Relaxed structures: Pnma Co2Si(100) on F-43m CuI(110)

4 cells of Co2Si(100) on 4 of CuI(110), with [010] along [1-1-2]; the film is strained by +4.1% and −4.8% in the plane and +0.6% along its normal. The learned potential PET-MAD placed the film on the substrate, for up to three pairs of terminations. DFT then relaxed up to 6 Å on each side of the interface, with the rest of the substrate held and the rest of the film rigid, and the same atoms of each slab alone.

The interface (80 Co, 36 Cu, 36 I and 40 Si atoms), relaxed in r2SCAN+rVV10:
192
Lattice="4.2321 5.9851 0 -12.6964 5.9851 0 0 0 43.2" pbc="T T F"
I -2.132 1.431 6.669
I -10.597 7.417 6.669
I -6.365 7.417 6.669
I -2.132 7.417 6.669
Cu -0.018 0.667 7.861
Cu -8.482 6.653 7.861
Cu -4.25 6.653 7.861
Cu -0.018 6.653 7.861
Cu -2.094 2.717 8.852
Cu -10.559 8.703 8.852
Cu -6.327 8.703 8.852
Cu -2.095 8.703 8.852
I -8.451 4.346 8.984
I -4.219 4.346 8.984
I 0.013 4.346 8.984
I -8.451 10.332 8.984
Cu -8.458 5.941 10.985
Cu -4.226 5.941 10.985
Cu 0.006 5.941 10.985
Cu -8.458 11.926 10.985
I -2.112 1.448 11.107
I -10.576 7.434 11.107
I -6.344 7.434 11.107
I -2.112 7.434 11.107
Cu -6.348 2.993 13.181
Cu -2.116 2.993 13.181
Cu 2.116 2.993 13.181
I -8.464 4.489 13.181
I -4.232 4.489 13.181
I 0 4.489 13.181
Cu -6.348 8.978 13.181
I -8.464 10.474 13.181
Cu 0 0 15.297
I -2.116 1.496 15.297
Cu -8.464 5.985 15.297
Cu -4.232 5.985 15.297
Cu 0 5.985 15.297
I -10.58 7.481 15.297
I -6.348 7.481 15.297
I -2.116 7.481 15.297
Cu -6.348 2.993 17.413
Cu -2.116 2.993 17.413
Cu 2.116 2.993 17.413
I -8.464 4.489 17.413
I -4.232 4.489 17.413
I 0 4.489 17.413
Cu -6.348 8.978 17.413
I -8.464 10.474 17.413
I -2.14 7.465 19.444
I -2.047 1.502 19.498
Cu -12.585 6.029 19.484
Cu -8.578 5.996 19.521
Cu 0.031 6.062 19.462
I -6.38 7.393 19.469
Cu -4.233 5.946 19.551
I -10.579 7.585 19.608
Cu -2.033 3.337 21.257
Cu -6.469 3.134 21.486
Cu -6.397 8.816 21.597
I -8.438 10.425 21.599
I -4.304 4.449 21.657
I -8.655 4.466 21.678
I 0.048 4.763 21.727
Cu 2.107 3.872 22.983
I -2.471 7.247 23.176
I -1.956 2.061 23.645
I -6.753 7.09 23.554
I -10.772 7.29 23.765
Cu -7.248 3.91 24.015
Cu -8.617 10.691 24.22
Cu 0.564 4.985 24.576
Cu -3.887 3.828 24.771
Co -0.243 1.018 25.22
Co -5.64 5.471 25.28
Co 2.312 3.321 25.372
Co -2.953 7.888 25.45
Co -1.309 3.65 25.679
Co -8.354 5.521 25.668
Co 1.12 7.191 25.711
Co -6.547 8.296 25.742
Si 2.697 5.497 26.305
Si -0.932 6.178 26.326
Co -10.466 6.909 26.267
Co -5.136 2.467 26.449
Si -6.825 4.003 26.419
Co -3.03 5.552 26.369
Co -8.293 10.014 26.439
Si -4.741 7.048 26.543
Si -6.209 10.642 26.485
Si 0.537 2.574 26.592
Si -8.533 7.795 26.815
Si -3.165 3.3 26.992
Co 0.713 4.793 26.992
Co -4.577 9.245 27.032
Co -6.805 6.332 27.238
Co -1.448 1.74 27.258
Co -4.964 4.726 27.637
Co -12.318 6.186 27.643
Co -10.214 9.182 27.74
Co -2.793 7.663 27.755
Co -1.479 4.39 28.023
Co -9.002 5.776 28.03
Co 0.539 7.233 28.068
Co -6.804 8.835 28.066
Co -7.112 4.259 28.72
Co 2.436 5.731 28.687
Si -5.374 2.727 28.837
Co 0.292 2.755 28.812
Si -3.247 5.705 28.809
Si -10.672 7.198 28.82
Co -4.994 7.249 28.784
Si -8.535 10.21 28.844
Si 0.436 5 29.277
Si -4.866 9.486 29.289
Si -1.69 1.968 29.442
Co -3.394 3.5 29.427
Si -6.968 6.467 29.441
Co -8.696 7.972 29.443
Co -1.302 6.493 29.517
Co -6.584 10.976 29.492
Co 0.072 0.555 30.086
Co 2.185 3.589 30.105
Co -5.209 5.053 30.082
Co -3.113 8.083 30.11
Co -1.208 3.973 30.476
Co -8.63 5.425 30.483
Co 0.895 6.901 30.493
Co -6.497 8.452 30.489
Co -5.154 2.518 31.127
Co -3.038 5.511 31.127
Co -10.444 7.007 31.127
Co -8.328 10 31.127
Si 0.522 2.544 31.255
Si -6.884 4.04 31.255
Si 2.638 5.536 31.255
Si -4.768 7.033 31.255
Si -3.181 3.288 31.74
Si -1.065 6.281 31.74
Si -8.471 7.777 31.74
Si -6.355 10.77 31.74
Co -1.445 1.778 31.89
Co 0.671 4.771 31.89
Co -6.735 6.267 31.89
Co -4.619 9.26 31.89
Co -4.936 4.69 32.502
Co -12.342 6.187 32.502
Co -2.82 7.683 32.502
Co -10.226 9.179 32.502
Co -1.506 4.287 32.878
Co -8.912 5.784 32.878
Co 0.611 7.28 32.878
Co -6.796 8.776 32.878
Co 0.294 2.731 33.55
Co -7.112 4.227 33.55
Co 2.41 5.724 33.55
Co -4.996 7.22 33.55
Si -5.381 2.706 33.584
Si -3.264 5.698 33.584
Si -10.671 7.194 33.584
Si -8.555 10.187 33.584
Si -1.648 1.943 34.196
Co -3.404 3.469 34.195
Si 0.468 4.935 34.196
Si -6.938 6.431 34.196
Co -1.288 6.461 34.195
Co -8.694 7.958 34.195
Si -4.822 9.424 34.196
Co -6.578 10.95 34.195
Co 0.092 0.504 34.944
Co 2.208 3.497 34.944
Co -5.198 4.993 34.944
Co -3.082 7.986 34.944
Co -1.27 3.999 35.305
Co -8.676 5.495 35.305
Co 0.846 6.991 35.305
Co -6.56 8.488 35.305
Co -5.162 2.515 35.813
Co -3.046 5.507 35.813
Co -10.452 7.004 35.813
Co -8.336 9.996 35.813
Si 0.485 2.547 35.963
Si -6.921 4.043 35.963
Si 2.601 5.539 35.963
Si -4.805 7.035 35.963
Si -3.159 3.258 36.43
Si -1.043 6.251 36.43
Si -8.45 7.747 36.43
Si -6.334 10.739 36.43
Co -1.481 1.778 36.563
Co 0.635 4.771 36.563
Co -6.772 6.267 36.563
Co -4.655 9.259 36.563

The strained slab of Pnma Co2Si(100) alone (80 Co and 40 Si atoms), relaxed in r2SCAN+rVV10:
120
Lattice="4.2321 5.9851 0 -12.6964 5.9851 0 0 0 25.6" pbc="T T F"
Co -4.987 4.899 7.259
Co -12.394 6.396 7.258
Co -2.872 7.891 7.258
Co -10.278 9.386 7.258
Co -1.192 4.073 7.48
Co -8.595 5.572 7.479
Co 0.931 7.074 7.479
Co -6.478 8.567 7.479
Si 0.488 2.618 8.032
Si -6.917 4.113 8.032
Si 2.606 5.609 8.031
Si -4.801 7.106 8.031
Si -3.126 3.317 8.243
Si -1.008 6.308 8.223
Si -8.415 7.805 8.23
Si -6.299 10.798 8.235
Co -5.174 2.615 8.336
Co -3.057 5.61 8.337
Co -10.464 7.105 8.337
Co -8.347 10.097 8.336
Co -1.424 1.802 8.793
Co 0.69 4.798 8.788
Co -6.715 6.293 8.789
Co -4.598 9.285 8.79
Co -4.916 4.709 9.511
Co -12.322 6.205 9.511
Co -2.8 7.702 9.51
Co -10.207 9.198 9.51
Co -1.528 4.321 9.799
Co -8.935 5.816 9.799
Co 0.586 7.31 9.798
Co -6.82 8.807 9.798
Co 0.306 2.756 10.425
Co -7.1 4.252 10.425
Co 2.422 5.747 10.425
Co -4.984 7.244 10.425
Si -5.369 2.729 10.649
Si -3.253 5.722 10.65
Si -10.659 7.218 10.649
Si -8.543 10.21 10.649
Si -1.679 1.993 11.043
Si 0.436 4.987 11.041
Si -6.97 6.483 11.041
Si -4.854 9.475 11.042
Co -3.389 3.493 11.238
Co -1.273 6.486 11.241
Co -8.68 7.982 11.24
Co -6.563 10.975 11.239
Co 0.057 0.596 11.855
Co 2.172 3.589 11.855
Co -5.234 5.085 11.855
Co -3.118 8.077 11.855
Co -1.185 3.93 12.224
Co -8.591 5.426 12.224
Co 0.931 6.922 12.224
Co -6.475 8.418 12.224
Co -5.141 2.515 12.886
Co -3.025 5.508 12.886
Co -10.432 7.004 12.886
Co -8.316 9.997 12.886
Si 0.535 2.541 13.013
Si -6.872 4.037 13.013
Si 2.651 5.533 13.013
Si -4.756 7.03 13.013
Si -3.168 3.285 13.499
Si -1.053 6.278 13.499
Si -8.459 7.774 13.499
Si -6.343 10.767 13.499
Co -1.433 1.775 13.649
Co 0.683 4.768 13.649
Co -6.723 6.264 13.649
Co -4.607 9.257 13.649
Co -4.923 4.687 14.261
Co -12.33 6.184 14.261
Co -2.807 7.68 14.261
Co -10.214 9.176 14.261
Co -1.493 4.284 14.637
Co -8.899 5.78 14.637
Co 0.623 7.277 14.637
Co -6.783 8.773 14.637
Si -5.368 2.703 15.343
Co 0.306 2.728 15.309
Co -7.1 4.224 15.309
Si -3.252 5.695 15.343
Co 2.422 5.721 15.309
Si -10.658 7.191 15.343
Co -4.984 7.217 15.309
Si -8.542 10.184 15.343
Si -1.636 1.94 15.955
Co -3.392 3.466 15.954
Si 0.481 4.932 15.955
Si -6.926 6.428 15.955
Co -1.276 6.458 15.954
Co -8.682 7.955 15.954
Si -4.81 9.421 15.955
Co -6.566 10.947 15.954
Co 0.104 0.501 16.702
Co 2.22 3.494 16.702
Co -5.186 4.99 16.702
Co -3.07 7.983 16.702
Co -1.257 3.996 17.064
Co -8.664 5.492 17.064
Co 0.859 6.988 17.064
Co -6.548 8.485 17.064
Co -5.149 2.512 17.572
Co -3.033 5.504 17.572
Co -10.44 7.001 17.572
Co -8.323 9.993 17.572
Si 0.498 2.544 17.722
Si -6.908 4.04 17.722
Si 2.614 5.536 17.722
Si -4.792 7.032 17.722
Si -3.147 3.255 18.188
Si -1.031 6.248 18.188
Si -8.437 7.744 18.188
Si -6.321 10.736 18.188
Co -1.469 1.775 18.322
Co 0.647 4.768 18.322
Co -6.759 6.264 18.322
Co -4.643 9.257 18.322

The interface (80 Co, 36 Cu, 36 I and 40 Si atoms), relaxed in r2SCAN+rVV10:
192
Lattice="4.2321 5.9851 0 -12.6964 5.9851 0 0 0 43.2" pbc="T T F"
I -2.132 1.431 6.552
I -10.597 7.417 6.552
I -6.365 7.417 6.552
I -2.132 7.417 6.552
Cu -0.018 0.667 7.743
Cu -8.482 6.653 7.743
Cu -4.25 6.653 7.743
Cu -0.018 6.653 7.743
Cu -2.094 2.717 8.735
Cu -10.559 8.703 8.735
Cu -6.327 8.703 8.735
Cu -2.095 8.703 8.735
I -8.451 4.346 8.867
I -4.219 4.346 8.867
I 0.013 4.346 8.867
I -8.451 10.332 8.867
Cu -8.458 5.941 10.868
Cu -4.226 5.941 10.868
Cu 0.006 5.941 10.868
Cu -8.458 11.926 10.868
I -2.112 1.448 10.99
I -10.576 7.434 10.99
I -6.344 7.434 10.99
I -2.112 7.434 10.99
Cu -6.348 2.993 13.064
Cu -2.116 2.993 13.064
Cu 2.116 2.993 13.064
I -8.464 4.489 13.064
I -4.232 4.489 13.064
I 0 4.489 13.064
Cu -6.348 8.978 13.064
I -8.464 10.474 13.064
Cu 0 0 15.18
I -2.116 1.496 15.18
Cu -8.464 5.985 15.18
Cu -4.232 5.985 15.18
Cu 0 5.985 15.18
I -10.58 7.481 15.18
I -6.348 7.481 15.18
I -2.116 7.481 15.18
Cu -6.348 2.993 17.296
Cu -2.116 2.993 17.296
Cu 2.116 2.993 17.296
I -8.464 4.489 17.296
I -4.232 4.489 17.296
I 0 4.489 17.296
Cu -6.348 8.978 17.296
I -8.464 10.474 17.296
I -10.598 7.452 19.317
I -2.121 1.438 19.404
Cu -8.435 6.051 19.364
I -2.078 7.442 19.365
I -6.264 7.469 19.405
Cu -4.178 5.93 19.462
Cu 0.023 5.87 19.504
Cu -8.466 11.91 19.462
Cu 2.09 3.2 21.241
Cu -6.331 3.168 21.252
I -8.39 4.647 21.538
Cu -6.205 9.053 21.482
I -8.374 10.389 21.519
Cu -2.064 2.787 21.65
I -4.108 4.404 21.649
I -0.108 4.448 21.635
I -10.692 7.432 23.139
I 2.173 6.84 23.38
I -2.16 7.72 23.448
I -6.025 7.397 23.456
Cu -8.388 6.199 23.856
Cu -3.839 4.394 24.297
Cu -0.344 6.047 24.726
Cu -5.687 10.611 24.856
Co -3.821 6.713 25.232
Co -5.971 3.504 25.321
Co 3.55 5.167 25.307
Co 1.436 2.171 25.431
Co -5.733 8.261 25.828
Co 1.754 6.733 25.867
Co -0.407 3.78 25.99
Co -7.816 5.199 26.007
Si -2.18 5.223 25.983
Si -9.465 6.763 26.007
Si -7.473 9.72 26.046
Si -4.187 2.265 26.063
Si 1.583 4.514 26.387
Si -5.836 5.997 26.422
Si -3.75 8.967 26.417
Si -0.545 1.552 26.518
Co -4.157 4.479 26.678
Co -11.511 6.002 26.656
Co -2.015 7.477 26.723
Co -9.436 8.997 26.709
Co -2.327 2.962 27.241
Co -0.188 5.992 27.215
Co -7.611 7.463 27.23
Co -5.52 10.394 27.282
Co 3.21 5.541 27.632
Co -4.224 7.032 27.626
Co 1.097 2.578 27.708
Co -6.328 4.023 27.654
Co -4.495 2.499 28.325
Co -2.381 5.477 28.265
Co -9.769 6.975 28.295
Co -7.684 9.977 28.326
Si -0.643 3.987 28.384
Si -8.051 5.447 28.386
Si 1.475 6.966 28.38
Si -5.942 8.441 28.393
Si -4.355 4.715 28.931
Si -11.757 6.215 28.91
Si -2.243 7.697 28.938
Co -0.789 1.74 29.026
Co 1.332 4.737 29.023
Co -6.086 6.217 29.023
Si -9.647 9.193 28.958
Co -3.973 9.2 29.032
Co -0.491 6.294 29.637
Co -2.603 3.315 29.652
Co -10.015 4.81 29.654
Co -7.892 7.791 29.65
Co 1.404 2.159 30.08
Co -6.007 3.675 30.063
Co 3.521 5.174 30.06
Co -3.888 6.657 30.058
Co -0.416 3.744 30.669
Co -7.825 5.237 30.67
Co 1.699 6.732 30.665
Co -5.707 8.226 30.676
Si -4.26 2.27 30.816
Si -2.144 5.263 30.816
Si -9.55 6.759 30.816
Si -7.434 9.752 30.816
Si -0.557 1.523 31.314
Si 1.559 4.516 31.314
Si -5.847 6.012 31.314
Si -3.731 9.005 31.314
Co -4.117 4.489 31.443
Co -11.523 5.986 31.443
Co -2.001 7.482 31.443
Co -9.407 8.978 31.443
Co -2.31 2.918 32.052
Co -0.194 5.911 32.052
Co -7.6 7.407 32.052
Co -5.484 10.399 32.052
Co 1.115 2.52 32.452
Co -6.292 4.016 32.452
Co 3.231 5.512 32.452
Co -4.175 7.009 32.452
Co -4.483 2.461 33.111
Si -0.639 3.926 33.149
Si -8.045 5.422 33.149
Co -2.367 5.454 33.111
Co -9.774 6.95 33.111
Si 1.477 6.918 33.149
Si -5.929 8.414 33.149
Co -7.658 9.942 33.111
Si -4.348 4.702 33.724
Si -11.754 6.198 33.724
Si -2.232 7.694 33.724
Si -9.638 9.19 33.724
Co -0.793 1.716 33.795
Co 1.323 4.708 33.795
Co -6.083 6.205 33.795
Co -3.967 9.197 33.795
Co -2.606 3.273 34.435
Co -10.012 4.769 34.435
Co -0.49 6.266 34.435
Co -7.896 7.762 34.435
Co 1.363 2.223 34.893
Co -6.043 3.719 34.893
Co 3.479 5.215 34.893
Co -3.927 6.712 34.893
Co -0.417 3.759 35.403
Co -7.823 5.255 35.403
Co 1.699 6.752 35.403
Co -5.707 8.248 35.403
Si -4.258 2.246 35.705
Si -2.141 5.239 35.705
Si -9.548 6.735 35.705
Si -7.432 9.728 35.705
Si -0.537 1.532 36.097
Co -4.145 4.498 36.111
Si 1.579 4.525 36.097
Co -11.551 5.994 36.111
Si -5.828 6.021 36.097
Co -2.028 7.49 36.111
Co -9.435 8.987 36.111
Si -3.712 9.013 36.097
Co -2.289 2.95 36.663
Co -0.173 5.942 36.663
Co -7.579 7.439 36.663
Co -5.463 10.431 36.663

The strained slab of Pnma Co2Si(100) alone (80 Co and 40 Si atoms), relaxed in r2SCAN+rVV10:
120
Lattice="4.2321 5.9851 0 -12.6964 5.9851 0 0 0 25.6" pbc="T T F"
Co 1.427 2.176 7.2
Co -5.98 3.672 7.2
Co 3.543 5.169 7.2
Co -3.863 6.665 7.2
Si -4.23 2.256 7.742
Co -0.397 3.748 7.729
Co -7.804 5.244 7.729
Si -2.114 5.249 7.742
Si -9.52 6.745 7.742
Co 1.719 6.74 7.729
Co -5.687 8.237 7.729
Si -7.404 9.738 7.742
Si -0.556 1.536 8.201
Si 1.56 4.529 8.201
Si -5.846 6.025 8.2
Si -3.731 9.018 8.202
Co -4.138 4.506 8.445
Co -11.544 6.003 8.445
Co -2.022 7.499 8.445
Co -9.428 8.995 8.445
Co -2.349 2.997 8.943
Co -0.232 5.99 8.943
Co -7.639 7.486 8.943
Co -5.523 10.479 8.943
Co 1.105 2.555 9.43
Co -6.301 4.051 9.43
Co 3.221 5.547 9.43
Co -4.185 7.043 9.429
Co -4.503 2.498 10.044
Co -2.386 5.49 10.044
Co -9.793 6.986 10.044
Co -7.677 9.979 10.044
Si -0.652 3.987 10.12
Si -8.058 5.484 10.12
Si 1.464 6.98 10.12
Si -5.942 8.476 10.12
Si -4.349 4.709 10.696
Si -11.755 6.205 10.696
Si -2.233 7.702 10.696
Si -9.639 9.198 10.696
Co -0.788 1.746 10.754
Co 1.328 4.738 10.754
Co -6.078 6.235 10.754
Co -3.962 9.227 10.754
Co -2.601 3.306 11.382
Co -10.007 4.802 11.382
Co -0.485 6.299 11.382
Co -7.891 7.795 11.382
Co 1.406 2.168 11.816
Co -6 3.664 11.816
Co 3.522 5.16 11.816
Co -3.884 6.657 11.816
Co -0.41 3.742 12.405
Co -7.817 5.239 12.405
Co 1.706 6.735 12.404
Co -5.7 8.231 12.405
Si -4.254 2.27 12.557
Si -2.138 5.263 12.557
Si -9.544 6.759 12.557
Si -7.428 9.752 12.557
Si -0.551 1.523 13.055
Si 1.565 4.516 13.055
Si -5.842 6.012 13.055
Si -3.725 9.005 13.055
Co -4.111 4.489 13.185
Co -11.518 5.986 13.185
Co -1.995 7.482 13.185
Co -9.401 8.978 13.185
Co -2.305 2.918 13.793
Co -0.188 5.91 13.793
Co -7.595 7.407 13.793
Co -5.479 10.399 13.793
Co 1.12 2.52 14.194
Co -6.286 4.016 14.194
Co 3.236 5.512 14.194
Co -4.17 7.009 14.194
Co -4.478 2.461 14.852
Si -0.633 3.926 14.891
Si -8.039 5.422 14.891
Co -2.362 5.454 14.852
Co -9.768 6.95 14.852
Si 1.483 6.918 14.891
Si -5.923 8.414 14.891
Co -7.652 9.942 14.852
Co -0.787 1.716 15.537
Si -4.342 4.702 15.466
Co 1.329 4.708 15.537
Si -11.749 6.198 15.466
Co -6.078 6.205 15.537
Si -2.226 7.694 15.466
Si -9.633 9.19 15.466
Co -3.962 9.197 15.537
Co -2.601 3.273 16.177
Co -10.007 4.769 16.177
Co -0.485 6.266 16.177
Co -7.891 7.762 16.177
Co 1.369 2.223 16.635
Co -6.038 3.719 16.635
Co 3.485 5.215 16.635
Co -3.922 6.712 16.635
Co -0.411 3.759 17.145
Co -7.818 5.255 17.145
Co 1.705 6.752 17.145
Co -5.702 8.248 17.145
Si -4.252 2.246 17.446
Si -2.136 5.239 17.446
Si -9.542 6.735 17.446
Si -7.426 9.728 17.446
Si -0.532 1.532 17.839
Si 1.584 4.525 17.839
Si -5.822 6.021 17.839
Si -3.706 9.013 17.839
Co -4.139 4.498 17.852
Co -11.545 5.994 17.852
Co -2.023 7.49 17.852
Co -9.429 8.987 17.852
Co -2.283 2.95 18.405
Co -0.167 5.942 18.405
Co -7.573 7.439 18.405
Co -5.457 10.431 18.405

The interface (80 Co, 36 Cu, 36 I and 40 Si atoms), relaxed in r2SCAN+rVV10:
192
Lattice="4.2321 5.9851 0 -12.6964 5.9851 0 0 0 44.8" pbc="T T F"
I -2.132 1.431 7.231
I -10.597 7.417 7.231
I -6.365 7.417 7.231
I -2.132 7.417 7.231
Cu -0.018 0.667 8.422
Cu -8.482 6.653 8.422
Cu -4.25 6.653 8.422
Cu -0.018 6.653 8.422
Cu -2.094 2.717 9.413
Cu -10.559 8.703 9.413
Cu -6.327 8.703 9.413
Cu -2.095 8.703 9.413
I -8.451 4.346 9.545
I -4.219 4.346 9.545
I 0.013 4.346 9.545
I -8.451 10.332 9.545
Cu -8.458 5.941 11.546
Cu -4.226 5.941 11.546
Cu 0.006 5.941 11.546
Cu -8.458 11.926 11.546
I -2.112 1.448 11.668
I -10.576 7.434 11.668
I -6.344 7.434 11.668
I -2.112 7.434 11.668
Cu -6.348 2.993 13.742
Cu -2.116 2.993 13.742
Cu 2.116 2.993 13.742
I -8.464 4.489 13.742
I -4.232 4.489 13.742
I 0 4.489 13.742
Cu -6.348 8.978 13.742
I -8.464 10.474 13.742
Cu 0 0 15.858
I -2.116 1.496 15.858
Cu -8.464 5.985 15.858
Cu -4.232 5.985 15.858
Cu 0 5.985 15.858
I -10.58 7.481 15.858
I -6.348 7.481 15.858
I -2.116 7.481 15.858
Cu -6.348 2.993 17.974
Cu -2.116 2.993 17.974
Cu 2.116 2.993 17.974
I -8.464 4.489 17.974
I -4.232 4.489 17.974
I 0 4.489 17.974
Cu -6.348 8.978 17.974
I -8.464 10.474 17.974
I -6.36 7.431 20.038
I -2.15 7.386 20.016
I -10.581 7.462 19.998
I -2.102 1.483 20.1
Cu 0.01 5.947 20.147
Cu -8.454 11.93 20.125
Cu -8.478 5.926 20.153
Cu -4.274 5.873 20.189
Cu 2.106 3.239 21.899
Cu -2.167 8.996 22.001
Cu -2.077 3.08 22.122
Cu -6.39 9.041 22.076
I -8.486 4.45 22.245
I -4.268 4.378 22.274
I -8.45 10.545 22.272
I -0.01 4.608 22.36
I -10.474 7.389 23.724
I -6.323 7.215 23.939
I -2.435 7.357 24.093
I -1.824 1.694 24.418
Cu -0.875 5.565 25.25
Cu -8.524 7.348 25.388
Cu -4.395 6.244 25.744
Cu 0.862 1.694 25.826
Co -1.004 3.304 26.372
Co 1.168 6.383 26.395
Co -6.282 7.835 26.423
Co -8.382 4.813 26.516
Si -2.699 4.738 26.604
Si -10.091 6.187 26.71
Si -0.51 7.809 26.661
Si -7.976 9.364 26.676
Si 0.989 4.12 26.913
Si -6.451 5.615 27.125
Si -4.334 8.611 27.099
Si -1.17 1.113 27.239
Co -4.712 4.077 27.222
Co -2.538 7.071 27.225
Co -9.975 8.576 27.272
Co -7.881 11.578 27.313
Co -0.743 5.505 27.74
Co -2.903 2.594 27.83
Co -8.189 7.048 27.825
Co -6.097 10.024 27.806
Co 2.625 5.051 28.139
Co 0.535 2.158 28.194
Co -6.854 3.569 28.163
Co -4.766 6.612 28.188
Co -2.935 5.058 28.846
Si -1.196 3.545 28.933
Si -8.598 5.015 28.902
Co -10.346 6.547 28.924
Si 0.919 6.514 28.899
Si -6.498 8.023 28.932
Co -0.817 8.036 28.892
Co -8.241 9.552 28.91
Si -2.816 7.29 29.445
Si -4.913 4.29 29.474
Si -10.219 8.781 29.49
Si -8.102 11.775 29.52
Co -1.37 1.318 29.578
Co 0.75 4.314 29.575
Co -6.65 5.794 29.569
Co -4.543 8.796 29.571
Co -3.178 2.901 30.228
Co -1.063 5.873 30.2
Co -8.46 7.379 30.233
Co -6.345 10.361 30.227
Co 0.817 1.775 30.613
Co -6.58 3.258 30.598
Co 2.929 4.758 30.607
Co -4.454 6.253 30.604
Co -0.995 3.343 31.229
Co -8.395 4.835 31.216
Co 1.12 6.337 31.211
Co -6.277 7.826 31.226
Si -2.713 4.856 31.376
Si -10.117 6.344 31.381
Si -0.6 7.84 31.374
Si -8.003 9.339 31.381
Si -1.134 1.118 31.857
Si 0.982 4.11 31.857
Si -6.424 5.607 31.857
Si -4.308 8.599 31.857
Co -4.694 4.084 31.987
Co -2.578 7.077 31.987
Co -9.984 8.573 31.987
Co -7.868 11.565 31.987
Co -2.867 2.514 32.635
Co -0.751 5.506 32.635
Co -8.157 7.003 32.635
Co -6.041 9.995 32.635
Co 0.511 2.141 32.992
Co -6.895 3.637 32.992
Co 2.627 5.133 32.992
Co -4.779 6.63 32.992
Co -2.935 5.035 33.634
Co -10.341 6.531 33.634
Co -0.819 8.028 33.634
Co -8.225 9.524 33.634
Si -1.216 3.53 33.795
Si -8.622 5.027 33.795
Si 0.9 6.523 33.795
Si -6.506 8.019 33.795
Si -4.922 4.283 34.211
Si -2.806 7.276 34.211
Si -10.212 8.772 34.211
Si -8.096 11.765 34.211
Co -1.361 1.315 34.444
Co 0.755 4.307 34.444
Co -6.652 5.803 34.444
Co -4.535 8.796 34.444
Co -3.203 2.886 35.055
Co -1.087 5.878 35.055
Co -8.493 7.375 35.055
Co -6.377 10.367 35.055
Co 0.832 1.777 35.34
Co -6.574 3.273 35.34
Co 2.948 4.769 35.34
Co -4.458 6.265 35.34
Co -0.977 3.355 36.064
Co -8.383 4.851 36.064
Co 1.139 6.348 36.064
Co -6.267 7.844 36.064
Si -2.677 4.871 36.545
Si -10.083 6.367 36.545
Si -0.561 7.863 36.545
Si -7.967 9.359 36.545
Co -4.734 4.182 36.55
Co -2.618 7.175 36.55
Co -10.024 8.671 36.55
Co -7.908 11.663 36.55
Si -1.194 1.193 36.818
Si 0.922 4.185 36.818
Si -6.484 5.681 36.818
Si -4.368 8.674 36.818
Co -2.886 2.657 37.358
Co -0.77 5.649 37.358
Co -8.176 7.146 37.358
Co -6.06 10.138 37.358
Co 0.755 1.951 37.587
Co -6.651 3.447 37.587
Co 2.871 4.944 37.587
Co -4.535 6.44 37.587

The strained slab of Pnma Co2Si(100) alone (80 Co and 40 Si atoms), relaxed in r2SCAN+rVV10:
120
Lattice="4.2321 5.9851 0 -12.6964 5.9851 0 0 0 25.6" pbc="T T F"
Co -1.006 3.356 7.282
Co -8.413 4.852 7.282
Co 1.108 6.35 7.283
Co -6.298 7.846 7.282
Si -2.686 4.811 7.408
Si -10.093 6.307 7.408
Si -0.572 7.806 7.408
Si -7.978 9.302 7.408
Si -1.16 1.139 7.847
Si 0.956 4.131 7.848
Si -6.45 5.628 7.847
Si -4.334 8.62 7.848
Co -4.7 4.096 8.03
Co -2.584 7.087 8.03
Co -9.991 8.584 8.03
Co -7.874 11.577 8.03
Co -2.929 2.587 8.529
Co -0.813 5.58 8.53
Co -8.22 7.076 8.53
Co -6.104 10.069 8.529
Co 0.549 2.089 8.899
Co -6.857 3.585 8.898
Co 2.665 5.082 8.899
Co -4.741 6.579 8.899
Si -1.195 3.53 9.637
Si -8.601 5.027 9.636
Co -2.95 5.051 9.644
Co -10.356 6.547 9.644
Si 0.921 6.523 9.637
Si -6.485 8.019 9.637
Co -0.834 8.044 9.644
Co -8.241 9.54 9.644
Si -4.932 4.294 10.243
Si -2.816 7.287 10.242
Si -10.222 8.783 10.242
Si -8.106 11.776 10.243
Co -1.371 1.319 10.298
Co 0.745 4.312 10.298
Co -6.661 5.808 10.298
Co -4.545 8.801 10.298
Co -3.179 2.885 10.954
Co -1.063 5.878 10.954
Co -8.469 7.375 10.954
Co -6.353 10.367 10.954
Co 0.812 1.772 11.345
Co -6.594 3.268 11.345
Co 2.928 4.764 11.345
Co -4.478 6.26 11.345
Co -0.997 3.349 11.947
Co -8.403 4.845 11.947
Co 1.119 6.341 11.947
Co -6.287 7.837 11.947
Si -2.718 4.852 12.117
Si -10.124 6.348 12.117
Si -0.602 7.845 12.117
Si -8.008 9.341 12.117
Si -1.142 1.125 12.592
Si 0.974 4.118 12.592
Si -6.432 5.614 12.592
Si -4.316 8.607 12.592
Co -4.702 4.091 12.722
Co -2.586 7.084 12.722
Co -9.992 8.58 12.722
Co -7.876 11.573 12.722
Co -2.875 2.522 13.37
Co -0.759 5.514 13.37
Co -8.165 7.01 13.37
Co -6.049 10.003 13.37
Co 0.503 2.148 13.726
Co -6.903 3.645 13.726
Co 2.619 5.141 13.726
Co -4.787 6.637 13.726
Co -2.943 5.043 14.369
Co -10.349 6.539 14.369
Co -0.827 8.035 14.369
Co -8.233 9.531 14.369
Si -1.223 3.538 14.53
Si -8.63 5.034 14.53
Si 0.893 6.53 14.53
Si -6.514 8.027 14.53
Si -4.93 4.291 14.946
Si -2.814 7.284 14.946
Si -10.22 8.78 14.946
Si -8.104 11.772 14.946
Co -1.369 1.322 15.179
Co 0.747 4.315 15.179
Co -6.659 5.811 15.179
Co -4.543 8.803 15.179
Co -3.21 2.893 15.79
Co -1.094 5.886 15.79
Co -8.501 7.382 15.79
Co -6.385 10.375 15.79
Co 0.825 1.784 16.075
Co -6.581 3.28 16.075
Co 2.941 4.777 16.075
Co -4.465 6.273 16.075
Co -0.984 3.363 16.799
Co -8.391 4.859 16.799
Co 1.132 6.355 16.799
Co -6.275 7.852 16.799
Co -4.741 4.19 17.285
Si -2.684 4.878 17.28
Si -10.091 6.375 17.28
Co -2.625 7.182 17.285
Si -0.568 7.871 17.28
Co -10.032 8.678 17.285
Si -7.974 9.367 17.28
Co -7.916 11.671 17.285
Si -1.202 1.2 17.553
Si 0.914 4.193 17.553
Si -6.492 5.689 17.553
Si -4.376 8.682 17.553
Co -2.894 2.664 18.093
Co -0.778 5.657 18.093
Co -8.184 7.153 18.093
Co -6.068 10.146 18.093
Co 0.748 1.959 18.322
Co -6.658 3.455 18.322
Co 2.864 4.951 18.322
Co -4.542 6.447 18.322
